Relaxed point defects in Pd3Tl2S2 (R-3m)

Each is one defect in a periodic cell, named by the atoms that it adds and removes. Nearby atoms may have rearranged, and its site needn't be the most stable one. Unless it was free, the lattice is the bulk crystal's, which may come from another functional.

One S vacancy (Pd24S15Tl16), relaxed in r2SCAN:
55
Lattice="-5.8874 3.3991 9.4264 -5.8874 -3.3991 -9.4264 0 0 28.2793" pbc="T T T"
Tl -3.11 -1.795 -4.752
Pd -1.482 -0.855 -2.346
Pd -7.35 -0.846 -2.332
Pd -4.425 -0.846 -2.332
S -2.942 -1.699 -0.74
Tl -5.887 0.001 0.011
Pd -7.357 0.841 2.344
Pd -4.417 0.841 2.344
Pd -5.887 -1.698 2.36
Tl -2.857 -1.649 2.406
S -5.887 0.007 3.959
Tl -2.778 1.604 4.674
S -2.965 -1.712 5.481
Pd -4.427 -2.556 7.095
Pd -8.832 -0.01 7.095
Tl -5.887 0.023 7.071
Pd -2.942 -0.01 7.095
Pd -4.406 2.544 7.08
Tl 0 0 7.215
S -2.945 1.7 8.687
Tl -2.944 -1.7 9.437
S -5.887 -0.071 10.15
S 0 0 10.192
Pd -5.887 1.763 11.665
Pd -1.473 -0.851 11.786
Pd -7.368 -0.847 11.77
Pd -4.407 -0.847 11.77
Tl -3.031 1.75 11.832
S -2.95 -1.703 13.385
Tl 0 0 14.14
Tl -5.887 0.192 14.101
S -2.922 1.687 14.907
Pd -5.887 -1.688 16.506
Tl -2.963 -1.711 16.497
Pd -1.46 0.843 16.521
Pd -7.367 0.856 16.521
Pd -4.408 0.856 16.521
S -5.887 -0.002 18.113
S 0 0 18.126
Tl -2.943 1.699 18.863
S -2.882 -1.664 19.577
Pd -4.47 -2.581 21.092
Pd -8.825 0.006 21.196
Pd -2.95 0.006 21.196
Pd -4.414 2.548 21.213
Tl -5.887 -0.1 21.259
Tl 0 0 21.282
S -2.938 1.696 22.812
S -5.887 0.025 24.333
S 0 0 24.331
Pd -5.887 1.713 25.948
Tl -2.924 1.688 25.923
Tl 0 0 28.247
S -3.005 1.735 29.003
Pd -1.417 0.818 30.518
